Relaxed structures: I41/amd Zr9S2(110) on I4/mcm Ta2B(101)

1 cell of Zr9S2(110) on 6 of Ta2B(101), with [1-1-1] along [010]; the film is strained by +3.0% and −4.5% in the plane and +1.0% along its normal. The learned potential PET-MAD placed the film on the substrate, for up to three pairs of terminations. DFT then relaxed up to 6 Å on each side of the interface, with the rest of the substrate held and the rest of the film rigid, and the same atoms of each slab alone.

The interface (42 B, 16 S, 84 Ta and 72 Zr atoms), relaxed in r2SCAN+rVV10:
214
Lattice="-7.0076 9.1642 0 -7.2364 -9.1642 0 0 0 40.32" pbc="T T F"
Ta -9.855 -5.17 7.177
Ta -5.107 -5.17 7.177
Ta -13.359 -0.588 7.177
Ta -8.611 -0.588 7.177
Ta -3.863 -0.588 7.177
Ta -7.367 3.994 7.177
B -8.789 -3.029 7.627
B -4.041 -3.029 7.627
B -12.293 1.553 7.627
B -7.544 1.553 7.627
B -2.796 1.553 7.627
B -6.3 6.136 7.627
Ta -7.534 -7.032 7.669
Ta -11.037 -2.45 7.669
Ta -6.289 -2.45 7.669
Ta -9.793 2.133 7.669
Ta -5.045 2.133 7.669
Ta -8.549 6.715 7.669
Ta -7.47 -4.568 8.926
Ta -10.973 0.014 8.926
Ta -6.225 0.014 8.926
Ta -1.477 0.014 8.926
Ta -9.729 4.596 8.926
Ta -4.981 4.596 8.926
B -9.778 -3.817 9.123
B -5.03 -3.817 9.123
B -13.281 0.765 9.123
B -8.533 0.765 9.123
B -3.785 0.765 9.123
B -7.289 5.347 9.123
Ta -5.191 -6.295 9.592
Ta -8.695 -1.712 9.592
Ta -3.947 -1.712 9.592
Ta -7.45 2.87 9.592
Ta -2.702 2.87 9.592
Ta -6.206 7.452 9.592
Ta -7.599 -7.063 10.777
Ta -11.103 -2.481 10.777
Ta -6.355 -2.481 10.777
Ta -9.859 2.101 10.777
Ta -5.111 2.101 10.777
Ta -8.614 6.683 10.777
B -6.49 -4.946 11.222
B -9.994 -0.363 11.222
B -5.246 -0.363 11.222
B -0.498 -0.363 11.222
B -8.75 4.219 11.222
B -4.002 4.219 11.222
Ta -8.802 -4.277 11.398
Ta -4.054 -4.277 11.398
Ta -12.306 0.305 11.398
Ta -7.558 0.305 11.398
Ta -2.81 0.305 11.398
Ta -6.314 4.887 11.398
Ta -5.256 -6.438 12.653
Ta -8.759 -1.856 12.653
Ta -4.011 -1.856 12.653
Ta -7.515 2.726 12.653
Ta -2.767 2.726 12.653
Ta -6.271 7.308 12.653
B -7.63 -5.834 12.962
B -11.133 -1.252 12.962
B -6.386 -1.252 12.962
B -1.637 -1.252 12.962
B -9.889 3.33 12.962
B -5.141 3.33 12.962
Ta -7.669 -8.284 13.271
Ta -11.173 -3.702 13.271
Ta -6.425 -3.702 13.271
Ta -9.928 0.881 13.271
Ta -5.181 0.881 13.271
Ta -8.684 5.463 13.271
Ta -8.837 -4.304 14.503
Ta -4.075 -4.31 14.535
Ta -12.338 0.269 14.521
Ta -7.587 0.278 14.518
Ta -2.834 0.274 14.532
Ta -6.356 4.854 14.531
B -8.827 -6.734 14.744
B -7.576 -2.14 14.718
B -2.83 -2.162 14.781
B -12.338 -2.146 14.751
B -11.086 2.431 14.765
B -6.337 2.419 14.769
Ta -6.464 -6.192 15.14
Ta -9.995 -1.603 15.132
Ta -5.21 -1.582 15.148
Ta -3.987 2.983 15.143
Ta -8.738 2.976 15.155
Ta -7.486 7.553 15.156
Ta -7.787 -8.319 16.321
Ta -11.358 -3.726 16.326
Ta -6.514 -3.722 16.252
Ta -10.072 0.83 16.334
Ta -5.259 0.849 16.353
Ta -8.814 5.421 16.392
B -9.069 -3.197 16.742
B -4.232 -3.243 16.847
B -12.479 1.342 16.803
B -7.742 1.314 16.797
Ta -8.903 -5.633 16.931
Ta -7.638 -1.1 16.936
B -2.975 1.369 16.858
B -6.517 5.929 16.858
Ta -12.398 -1.057 16.995
Ta -2.911 -1.042 17.032
Ta -11.171 3.516 17.02
Ta -6.421 3.53 16.999
B -10.063 -3.984 18.164
B -8.76 0.511 18.23
B -13.518 0.566 18.237
Ta -8.797 2.901 18.24
Ta -6.55 -6.271 18.301
B -5.304 -4.001 18.26
Ta -10.058 -1.625 18.344
Ta -4.086 3.013 18.259
Ta -7.606 7.513 18.273
Ta -5.261 -1.655 18.355
B -3.944 0.616 18.421
B -7.55 5.129 18.42
Ta -7.683 -3.597 18.571
Ta -6.406 1.016 18.782
Ta -1.608 1.315 18.843
Ta -11.242 1.219 18.896
Ta -5.218 5.777 18.891
Ta -2.991 -3.431 18.961
Zr -7.539 -1.525 20.064
Zr -6.634 3.315 20.207
Zr -2.71 -0.777 20.286
Zr -13.053 -0.709 20.286
Zr -9.424 -4.651 20.404
Zr -8.869 0.947 20.549
Zr -5.861 -4.672 20.668
Zr -3.619 2.02 20.982
Zr -9.925 3.634 20.953
Zr -7.805 6.124 21.103
Zr -10.347 -1.574 21.475
Zr -5.68 0.051 21.554
Zr -7.752 -7.582 21.728
Zr -5.054 5.163 21.694
Zr -4.203 -2.713 22.154
Zr -11.581 1.382 22.256
S -8.015 -5.226 22.462
S -8.007 -0.599 22.48
S -7.611 4.01 22.533
S -0.894 -0.822 22.584
Zr -7.276 -2.914 22.964
Zr -8.498 1.76 23.226
Zr -10.358 -3.9 23.532
Zr -5.345 2.544 23.488
Zr -12.682 -1.581 23.6
Zr -3.157 0.33 23.611
Zr -5.899 -5.604 23.922
Zr -9.845 4.388 23.981
Zr -9.525 -1.014 24.497
Zr -6.328 -0.322 24.519
Zr -9.12 -6.24 24.733
Zr -6.989 -8.43 24.801
Zr -1.781 -2.026 24.813
Zr -6.592 4.882 24.773
Zr -4.861 -2.926 25.309
Zr -10.933 1.633 25.368
S -4.261 3.934 25.591
Zr -7.918 -3.112 25.94
S -11.807 -0.661 25.931
S -3.955 -0.644 25.931
Zr -7.839 1.808 25.939
S -4.377 -5.236 26.266
Zr -10.962 -2.951 26.468
Zr -4.791 1.649 26.466
Zr -1.749 0.716 26.955
Zr -6.772 7.139 26.953
Zr -6.756 -6.172 27.108
Zr -9.004 4.863 27.108
Zr -6.289 -0.963 27.449
Zr -9.464 -0.345 27.446
Zr -9.907 -5.54 27.909
Zr -5.856 4.234 27.91
Zr -3.125 -1.578 28.237
Zr -12.631 0.265 28.241
Zr -5.391 -3.847 28.386
Zr -10.368 2.534 28.387
Zr -8.405 -2.925 28.914
Zr -7.353 1.619 28.912
S -0.757 -0.654 29.073
S -7.569 -5.228 29.399
Zr -4.338 1.502 29.45
S -8.194 3.921 29.398
Zr -11.419 -2.81 29.456
S -7.88 -0.652 29.777
Zr -8.48 -7.508 29.948
Zr -7.277 6.198 29.95
Zr -5.453 -6.633 30.423
Zr -3.295 -3.837 30.419
Zr -5.507 -1.532 30.56
Zr -10.251 0.221 30.556
Zr -9.807 -4.864 31.039
Zr -5.958 3.544 31.037
Zr -2.354 -0.917 31.352
Zr -13.402 -0.405 31.359
Zr -6.643 -4.239 31.608
Zr -9.124 2.921 31.599
Zr -8.793 -2.016 31.837
Zr -6.968 0.703 31.84
Zr -3.672 1.663 32.305
Zr -4.846 6.181 32.317
S -4.375 -5.234 32.447
Zr -7.814 -7.535 32.741
Zr -7.929 6.244 32.748
S -11.035 -0.816 32.963
S -4.731 -0.497 32.962
S -4.266 3.916 33.116
Zr -3.99 -2.861 33.178
Zr -11.769 1.553 33.184

The strained slab of I41/amd Zr9S2(110) alone (16 S and 72 Zr atoms), relaxed in r2SCAN+rVV10:
88
Lattice="-7.0076 9.1642 0 -7.2364 -9.1642 0 0 0 26.88" pbc="T T F"
Zr -6.962 -1.959 6.897
Zr -8.862 0.749 6.897
Zr -9.256 -3.946 7.13
Zr -6.568 2.736 7.13
Zr -13.474 -0.902 7.419
Zr -2.355 -0.312 7.42
Zr -6.213 -4.875 7.625
Zr -9.613 3.665 7.624
Zr -10.253 -1.465 8.248
Zr -3.316 2.628 8.181
Zr -5.274 5.327 8.181
Zr -5.572 0.255 8.25
Zr -7.569 -7.51 8.616
Zr -8.26 6.3 8.613
Zr -4.376 -2.69 8.91
Zr -11.449 1.481 8.912
S -7.913 -0.605 9.01
S -8.409 -5.199 9.201
S -7.417 3.989 9.201
S -0.79 -0.606 9.613
Zr -7.394 -2.933 9.741
Zr -8.431 1.723 9.74
Zr -10.483 -3.825 10.216
Zr -5.342 2.616 10.216
Zr -12.672 -1.569 10.371
Zr -3.153 0.36 10.371
Zr -5.962 -5.556 10.637
Zr -9.866 4.345 10.636
Zr -9.48 -0.951 11.214
Zr -6.346 -0.259 11.216
Zr -9.148 -6.121 11.533
Zr -6.679 4.912 11.532
Zr -6.988 -8.395 11.671
Zr -1.831 -1.979 11.671
Zr -4.881 -2.888 12.076
Zr -10.944 1.677 12.076
S -4.295 3.982 12.346
Zr -7.952 -3.064 12.696
S -11.841 -0.613 12.687
S -3.989 -0.596 12.686
Zr -7.873 1.856 12.694
S -4.411 -5.188 13.021
Zr -10.996 -2.903 13.223
Zr -4.825 1.697 13.221
Zr -1.783 0.764 13.71
Zr -6.806 7.187 13.708
Zr -6.79 -6.124 13.863
Zr -9.038 4.911 13.864
Zr -6.323 -0.915 14.205
Zr -9.498 -0.297 14.202
Zr -9.941 -5.492 14.664
Zr -5.89 4.282 14.665
Zr -3.159 -1.53 14.993
Zr -12.665 0.313 14.996
Zr -5.425 -3.799 15.141
Zr -10.402 2.582 15.142
Zr -8.438 -2.877 15.669
Zr -7.387 1.667 15.667
S -0.791 -0.607 15.828
S -7.603 -5.18 16.154
Zr -11.453 -2.762 16.211
Zr -4.372 1.55 16.205
S -8.228 3.969 16.154
S -7.914 -0.604 16.533
Zr -8.514 -7.46 16.703
Zr -7.311 6.246 16.705
Zr -5.487 -6.585 17.178
Zr -3.329 -3.789 17.174
Zr -5.541 -1.484 17.315
Zr -10.285 0.269 17.312
Zr -9.841 -4.816 17.794
Zr -5.992 3.592 17.792
Zr -2.388 -0.869 18.108
Zr -13.436 -0.357 18.115
Zr -6.676 -4.191 18.363
Zr -9.158 2.969 18.355
Zr -8.826 -1.968 18.592
Zr -7.002 0.751 18.596
Zr -3.706 1.711 19.061
Zr -4.88 6.229 19.072
S -4.409 -5.186 19.203
Zr -7.848 -7.487 19.496
Zr -7.963 6.292 19.504
S -11.069 -0.768 19.718
S -4.765 -0.449 19.717
Zr -4.024 -2.813 19.934
Zr -11.803 1.601 19.939
S -4.301 3.964 19.872

The interface (42 B, 16 S, 84 Ta and 72 Zr atoms), relaxed in r2SCAN+rVV10:
214
Lattice="-7.0076 9.1642 0 -7.2364 -9.1642 0 0 0 40.32" pbc="T T F"
Ta -9.855 -5.17 6.935
Ta -5.107 -5.17 6.935
Ta -13.359 -0.588 6.935
Ta -8.611 -0.588 6.935
Ta -3.863 -0.588 6.935
Ta -7.367 3.994 6.935
Ta -7.534 -7.032 7.427
B -8.789 -3.029 7.385
B -4.041 -3.029 7.385
Ta -11.037 -2.45 7.427
Ta -6.289 -2.45 7.427
B -12.293 1.553 7.385
B -7.544 1.553 7.385
B -2.796 1.553 7.385
Ta -9.793 2.133 7.427
Ta -5.045 2.133 7.427
B -6.3 6.136 7.385
Ta -8.549 6.715 7.427
Ta -7.47 -4.568 8.684
Ta -10.973 0.014 8.684
Ta -6.225 0.014 8.684
Ta -1.477 0.014 8.684
Ta -9.729 4.596 8.684
Ta -4.981 4.596 8.684
B -9.778 -3.817 8.88
B -5.03 -3.817 8.88
B -13.281 0.765 8.88
B -8.533 0.765 8.88
B -3.785 0.765 8.88
B -7.289 5.347 8.88
Ta -5.191 -6.295 9.35
Ta -8.695 -1.712 9.35
Ta -3.947 -1.712 9.35
Ta -7.45 2.87 9.35
Ta -2.702 2.87 9.35
Ta -6.206 7.452 9.35
Ta -7.599 -7.063 10.535
Ta -11.103 -2.481 10.535
Ta -6.355 -2.481 10.535
Ta -9.859 2.101 10.535
Ta -5.111 2.101 10.535
Ta -8.614 6.683 10.535
B -6.49 -4.946 10.98
B -9.994 -0.363 10.98
B -5.246 -0.363 10.98
B -0.498 -0.363 10.98
B -8.75 4.219 10.98
B -4.002 4.219 10.98
Ta -8.802 -4.277 11.156
Ta -4.054 -4.277 11.156
Ta -12.306 0.305 11.156
Ta -7.558 0.305 11.156
Ta -2.81 0.305 11.156
Ta -6.314 4.887 11.156
Ta -5.256 -6.438 12.411
Ta -8.759 -1.856 12.411
Ta -4.011 -1.856 12.411
Ta -7.515 2.726 12.411
Ta -2.767 2.726 12.411
Ta -6.271 7.308 12.411
B -7.63 -5.834 12.72
B -11.133 -1.252 12.72
B -6.386 -1.252 12.72
B -1.637 -1.252 12.72
B -9.889 3.33 12.72
B -5.141 3.33 12.72
Ta -7.669 -8.284 13.029
Ta -11.173 -3.702 13.029
Ta -6.425 -3.702 13.029
Ta -9.928 0.881 13.029
Ta -5.181 0.881 13.029
Ta -8.684 5.463 13.029
Ta -8.83 -4.327 14.283
Ta -4.091 -4.306 14.305
Ta -12.343 0.283 14.283
Ta -7.586 0.256 14.261
Ta -2.838 0.277 14.293
Ta -6.345 4.856 14.27
B -8.842 -6.737 14.543
B -12.339 -2.16 14.514
B -7.589 -2.187 14.528
B -2.834 -2.148 14.512
B -11.093 2.442 14.508
B -6.346 2.414 14.514
Ta -6.483 -6.182 14.915
Ta -9.97 -1.604 14.884
Ta -5.231 -1.628 14.915
Ta -8.738 2.991 14.888
Ta -3.985 2.978 14.918
Ta -7.494 7.574 14.895
Ta -7.812 -8.289 16.11
Ta -6.547 -3.767 16.126
Ta -11.272 -3.75 16.081
Ta -5.278 0.833 16.078
Ta -10.071 0.855 16.051
Ta -8.812 5.439 16.089
B -8.96 -3.248 16.533
B -7.762 1.339 16.485
B -6.518 5.951 16.52
B -12.522 1.368 16.644
B -2.999 1.359 16.618
B -4.256 -3.252 16.663
Ta -12.408 -1.054 16.703
Ta -7.636 -1.072 16.702
Ta -6.411 3.532 16.708
Ta -8.884 -5.63 16.802
Ta -2.932 -1.058 16.753
Ta -11.162 3.493 16.774
Ta -10.021 -1.635 17.896
B -8.78 0.536 17.949
Ta -7.552 7.608 17.939
Ta -8.828 2.896 17.982
B -5.271 -4.017 18.129
Ta -5.315 -1.634 18.103
B -13.546 0.615 18.054
Ta -4.072 2.926 18.146
B -7.524 5.192 18.053
Ta -6.503 -6.181 18.204
B -10.033 -4.022 18.172
B -4.092 0.493 18.173
Ta -6.48 1.186 18.444
Ta -5.208 5.657 18.456
Ta -2.857 -3.561 18.637
Ta -7.739 -3.29 18.607
Ta -11.148 0.831 18.614
Ta -1.708 1.122 18.648
Zr -6.847 3.643 19.907
Zr -2.848 -1.202 19.956
Zr -8.882 -5.457 20.06
Zr -8.115 -0.54 20.056
Zr -10.897 3.006 20.077
Zr -6.589 -8.326 20.547
Zr -10.799 -2.589 20.485
Zr -6.929 6.522 20.493
Zr -5.499 -3.494 20.63
Zr -5.046 0.817 20.689
S -6.322 -5.88 20.974
Zr -9.492 5.169 21.54
Zr -2.255 1.097 21.692
S -6.346 -1.543 21.879
S -12.836 -0.994 22.049
S -5.937 2.815 22.038
Zr -10.502 0.084 22.135
Zr -8.666 -2.876 22.294
Zr -8.415 2.169 22.531
Zr -3.711 4.063 22.467
Zr -4.024 -1.116 22.986
Zr -11.581 2.936 23.131
Zr -7.972 7.503 23.051
Zr -7.759 -5.733 23.181
Zr -7.027 4.524 23.652
Zr -11.894 -2.484 23.76
Zr -7.338 -0.403 23.782
Zr -4.892 1.717 23.981
Zr -3.031 -3.724 24.378
S -9.631 -1.413 24.437
Zr -13.218 0.606 24.377
Zr -6.1 -3.471 24.519
Zr -1.975 0.873 24.487
S -9.204 3.135 24.831
S -2.821 3.206 24.834
Zr -9.093 -3.704 25.341
S -2.521 -1.443 25.251
Zr -10.23 0.871 25.285
Zr -7.063 1.79 25.832
Zr -4.994 4.503 25.831
Zr -4.878 -0.509 25.986
Zr -7.179 6.804 25.986
Zr -7.746 -6.368 26.356
Zr -4.548 -5.669 26.359
Zr -11.251 -1.794 26.783
Zr -8.045 -1.083 26.786
Zr -8.379 4.074 27.147
Zr -3.677 2.215 27.151
Zr -3.56 -2.79 27.312
Zr -1.489 -0.08 27.311
Zr -6.614 -3.705 27.782
Zr -12.683 0.836 27.78
S -6.031 3.147 28
S -5.746 -1.408 28.275
S -6.311 7.702 28.272
Zr -9.704 -3.9 28.372
Zr -9.589 1.027 28.376
S -6.145 -6.017 28.649
Zr -6.586 0.867 28.927
Zr -5.468 5.424 28.925
Zr -3.55 -0.038 29.3
Zr -8.506 6.325 29.303
Zr -8.543 -6.923 29.458
Zr -10.755 4.053 29.46
Zr -8.057 -1.777 29.846
Zr -11.239 -1.098 29.845
Zr -4.439 2.772 30.292
Zr -7.627 3.516 30.287
Zr -4.854 -2.421 30.528
Zr -7.205 8.715 30.525
Zr -7.107 -4.63 30.784
Zr -12.192 1.756 30.786
Zr -10.354 -3.698 31.32
S -2.527 -1.438 31.333
Zr -8.935 0.82 31.323
S -9.278 -5.922 31.818
S -10.02 3.042 31.818
Zr -5.843 0.512 31.876
Zr -6.211 5.766 31.872
S -9.65 -1.437 32.104
Zr -2.867 0.881 32.241
Zr -9.195 5.404 32.244
Zr -7.287 -7.42 32.707
Zr -5.003 -4.623 32.706
Zr -7.077 -2.129 32.664
Zr -12.219 -0.753 32.664
Zr -4.136 -1.711 33.449
Zr -7.928 7.997 33.443

The strained slab of I41/amd Zr9S2(110) alone (16 S and 72 Zr atoms), relaxed in r2SCAN+rVV10:
88
Lattice="-7.0076 9.1642 0 -7.2364 -9.1642 0 0 0 26.88" pbc="T T F"
Zr -7.642 2.873 6.565
Zr -4.422 3.448 6.565
Zr -10.801 -2.804 7.311
Zr -8.498 -0.039 7.311
Zr -8.751 -5.244 7.373
Zr -10.549 2.4 7.373
Zr -5.67 0.848 7.711
Zr -6.394 5.474 7.71
S -6.146 -6.003 7.837
Zr -2.667 1.173 8.108
Zr -9.395 5.146 8.11
S -6.486 -1.503 8.2
S -12.813 -1.341 8.2
Zr -6.834 -8.252 8.656
Zr -5.457 -3.755 8.657
S -6.032 3.161 8.696
Zr -8.654 -2.797 9.25
Zr -10.646 -0.045 9.251
Zr -8.357 2.136 9.5
Zr -3.707 4.186 9.5
Zr -4.108 -1.038 9.676
Zr -7.955 7.359 9.676
Zr -7.701 -5.662 10.158
Zr -11.599 2.819 10.159
Zr -12.047 -2.346 10.55
Zr -7.252 -0.496 10.551
Zr -5.006 1.753 10.693
Zr -7.057 4.568 10.694
Zr -3.09 -3.697 11.066
Zr -1.966 0.854 11.066
S -9.65 -1.421 11.375
Zr -6.093 -3.507 11.639
Zr -13.206 0.665 11.639
S -2.792 3.138 11.728
S -9.272 3.183 11.728
S -2.527 -1.421 11.994
Zr -9.158 -3.719 12.259
Zr -10.14 0.876 12.262
Zr -7.064 1.805 12.699
Zr -4.996 4.518 12.698
Zr -4.88 -0.494 12.854
Zr -7.18 6.819 12.853
Zr -7.747 -6.353 13.223
Zr -4.549 -5.654 13.226
Zr -11.252 -1.779 13.651
Zr -8.047 -1.068 13.653
Zr -3.678 2.23 14.019
Zr -8.381 4.089 14.014
Zr -3.561 -2.775 14.18
Zr -1.491 -0.065 14.179
Zr -6.615 -3.69 14.649
Zr -12.685 0.851 14.647
S -6.033 3.162 14.867
S -5.747 -1.393 15.142
S -6.312 7.717 15.14
Zr -9.705 -3.885 15.24
Zr -9.59 1.042 15.243
S -6.146 -6.002 15.517
Zr -6.588 0.881 15.795
Zr -5.469 5.439 15.792
Zr -3.551 -0.023 16.167
Zr -8.508 6.34 16.171
Zr -8.544 -6.908 16.325
Zr -10.756 4.068 16.328
Zr -8.058 -1.762 16.714
Zr -11.24 -1.083 16.713
Zr -4.441 2.787 17.16
Zr -7.628 3.531 17.154
Zr -4.855 -2.406 17.396
Zr -7.206 8.73 17.392
Zr -7.108 -4.615 17.651
Zr -12.193 1.771 17.654
Zr -10.356 -3.683 18.188
S -2.529 -1.423 18.2
Zr -8.937 0.835 18.19
S -9.279 -5.907 18.685
Zr -5.844 0.527 18.743
S -10.021 3.057 18.686
Zr -6.212 5.781 18.739
S -9.651 -1.422 18.972
Zr -2.868 0.896 19.109
Zr -9.196 5.419 19.112
Zr -7.079 -2.114 19.531
Zr -12.22 -0.738 19.531
Zr -7.288 -7.405 19.575
Zr -5.004 -4.609 19.574
Zr -4.138 -1.696 20.316
Zr -0.921 -1.153 20.311

The interface (42 B, 16 S, 84 Ta and 72 Zr atoms), relaxed in r2SCAN+rVV10:
214
Lattice="-7.0076 9.1642 0 -7.2364 -9.1642 0 0 0 40.32" pbc="T T F"
Ta -9.855 -5.17 7.173
Ta -5.107 -5.17 7.173
Ta -13.359 -0.588 7.173
Ta -8.611 -0.588 7.173
Ta -3.863 -0.588 7.173
Ta -7.367 3.994 7.173
B -8.789 -3.029 7.623
B -4.041 -3.029 7.623
B -12.293 1.553 7.623
B -7.544 1.553 7.623
B -2.796 1.553 7.623
B -6.3 6.136 7.623
Ta -7.534 -7.032 7.665
Ta -11.037 -2.45 7.665
Ta -6.289 -2.45 7.665
Ta -9.793 2.133 7.665
Ta -5.045 2.133 7.665
Ta -8.549 6.715 7.665
Ta -7.47 -4.568 8.922
Ta -10.973 0.014 8.922
Ta -6.225 0.014 8.922
Ta -1.477 0.014 8.922
Ta -9.729 4.596 8.922
Ta -4.981 4.596 8.922
B -9.778 -3.817 9.119
B -5.03 -3.817 9.119
B -13.281 0.765 9.119
B -8.533 0.765 9.119
B -3.785 0.765 9.119
B -7.289 5.347 9.119
Ta -5.191 -6.295 9.588
Ta -8.695 -1.712 9.588
Ta -3.947 -1.712 9.588
Ta -7.45 2.87 9.588
Ta -2.702 2.87 9.588
Ta -6.206 7.452 9.588
Ta -7.599 -7.063 10.773
Ta -11.103 -2.481 10.773
Ta -6.355 -2.481 10.773
Ta -9.859 2.101 10.773
Ta -5.111 2.101 10.773
Ta -8.614 6.683 10.773
B -6.49 -4.946 11.218
B -9.994 -0.363 11.218
B -5.246 -0.363 11.218
B -0.498 -0.363 11.218
B -8.75 4.219 11.218
B -4.002 4.219 11.218
Ta -8.802 -4.277 11.394
Ta -4.054 -4.277 11.394
Ta -12.306 0.305 11.394
Ta -7.558 0.305 11.394
Ta -2.81 0.305 11.394
Ta -6.314 4.887 11.394
Ta -5.256 -6.438 12.649
Ta -8.759 -1.856 12.649
Ta -4.011 -1.856 12.649
Ta -7.515 2.726 12.649
Ta -2.767 2.726 12.649
Ta -6.271 7.308 12.649
B -7.63 -5.834 12.958
B -11.133 -1.252 12.958
B -6.386 -1.252 12.958
B -1.637 -1.252 12.958
B -9.889 3.33 12.958
B -5.141 3.33 12.958
Ta -7.669 -8.284 13.267
Ta -11.173 -3.702 13.267
Ta -6.425 -3.702 13.267
Ta -9.928 0.881 13.267
Ta -5.181 0.881 13.267
Ta -8.684 5.463 13.267
Ta -8.833 -4.307 14.516
Ta -4.083 -4.316 14.527
Ta -12.333 0.274 14.522
Ta -7.59 0.271 14.527
Ta -2.843 0.268 14.503
Ta -6.344 4.854 14.508
B -8.833 -6.73 14.743
B -2.835 -2.167 14.757
B -12.335 -2.14 14.753
B -7.587 -2.148 14.758
B -11.092 2.416 14.769
B -6.342 2.42 14.753
Ta -6.477 -6.175 15.14
Ta -5.227 -1.6 15.142
Ta -3.982 2.976 15.124
Ta -7.481 7.566 15.135
Ta -9.98 -1.601 15.151
Ta -8.738 2.963 15.155
Ta -7.803 -8.307 16.289
Ta -11.336 -3.73 16.295
Ta -6.562 -3.725 16.321
Ta -5.308 0.839 16.338
Ta -8.773 5.422 16.331
Ta -10.058 0.826 16.373
B -8.995 -3.226 16.825
B -4.253 -3.236 16.793
B -7.735 1.338 16.832
B -2.983 1.339 16.793
B -12.517 1.371 16.789
B -6.489 5.939 16.829
Ta -8.908 -5.645 16.956
Ta -7.651 -1.082 17.024
Ta -2.901 -1.056 16.958
Ta -12.41 -1.03 16.991
Ta -11.155 3.507 16.99
Ta -6.421 3.526 16.987
B -10.07 -4.034 18.123
B -8.721 0.545 18.248
B -13.576 0.609 18.213
Ta -4.146 2.906 18.17
B -5.268 -4.012 18.251
Ta -10.06 -1.694 18.349
Ta -5.302 -1.655 18.308
B -4.015 0.558 18.257
Ta -8.793 2.908 18.335
B -7.485 5.142 18.338
Ta -7.591 7.543 18.26
Ta -6.526 -6.213 18.365
Ta -2.918 -3.487 18.74
Ta -1.649 1.307 18.802
Ta -7.688 -3.563 18.856
Ta -6.439 1.084 18.893
Ta -11.278 1.248 18.869
Ta -5.179 5.865 18.887
Zr -2.975 -0.784 20.099
Zr -9.995 -5.055 20.23
Zr -6.257 3.76 20.292
Zr -13.204 -0.37 20.373
S -9.623 1.795 20.549
S -9.208 -2.598 20.58
Zr -5.255 -4.179 20.706
Zr -7.059 -1.22 20.8
S -2.974 -3.024 21.044
S -2.463 1.701 21.119
Zr -10.349 -0.498 21.21
Zr -8.967 3.974 21.343
Zr -7.388 -6.365 21.617
Zr -4.942 1.045 21.556
Zr -7.568 6.674 21.864
Zr -11.746 -3.168 21.999
Zr -7.94 1.31 22.39
Zr -11.367 2.187 22.386
S -6.161 -2.761 22.603
Zr -8.585 -3.584 22.817
Zr -1.434 0.397 23.008
Zr -3.757 -1.993 23.075
Zr -3.525 3.162 23.09
Zr -12.757 -0.481 23.447
Zr -6.548 4.006 23.462
S -6.532 -7.253 24.014
S -5.782 1.636 24.047
Zr -9.692 -0.74 24.075
Zr -9.7 4.272 24.133
Zr -5.732 -4.709 24.209
Zr -6.616 -0.867 24.243
S -6.071 6.356 24.27
Zr -8.683 -5.936 25.001
Zr -3.581 0.401 25.023
Zr -10.997 -3.762 25.193
Zr -8.344 7.365 25.195
Zr -11.264 1.438 25.534
Zr -8.066 2.137 25.537
Zr -7.761 -3.152 25.961
Zr -4.556 -2.441 25.964
Zr -7.424 -8.307 26.329
Zr -4.89 2.716 26.325
Zr -12.244 -1.438 26.489
Zr -7.078 5.016 26.49
Zr -9.194 -0.522 26.958
Zr -10.132 4.101 26.96
S -2.539 1.794 27.153
Zr -6.196 -5.251 27.503
S -10.085 -2.8 27.494
S -2.234 -2.783 27.493
Zr -6.117 -0.331 27.501
S -9.663 1.789 27.828
Zr -9.24 -5.09 28.03
Zr -3.069 -0.49 28.028
Zr -5.037 4.988 28.509
Zr -7.05 7.751 28.505
Zr -12.044 0.851 28.635
Zr -7.279 2.725 28.635
Zr -4.57 -3.103 28.977
Zr -7.745 -2.483 28.974
Zr -8.188 -7.725 29.511
Zr -4.127 2.134 29.515
Zr -10.913 -1.853 29.821
Zr -8.412 5.432 29.821
Zr -8.663 0.418 29.946
Zr -10.663 3.158 29.94
Zr -6.723 -5.104 30.415
Zr -5.595 -0.48 30.416
S -6.046 6.371 30.562
S -12.768 1.795 30.954
S -6.557 1.785 30.951
Zr -9.747 -4.958 31.232
S -6.158 -2.79 31.17
Zr -2.567 -0.624 31.231
Zr -13.648 -0.507 31.503
Zr -5.68 4.084 31.51
Zr -3.837 -3.647 31.929
Zr -8.477 -1.936 31.935
Zr -10.687 0.414 31.961
Zr -8.643 3.163 31.954
Zr -7.927 -7.087 32.509
Zr -4.392 1.499 32.513
Zr -11.731 -2.53 32.719
Zr -7.599 6.098 32.72
Zr -4.873 -6.168 33.048
Zr -7.433 0.584 33.047
Zr -6.953 -4.213 33.236
Zr -5.369 -1.381 33.25
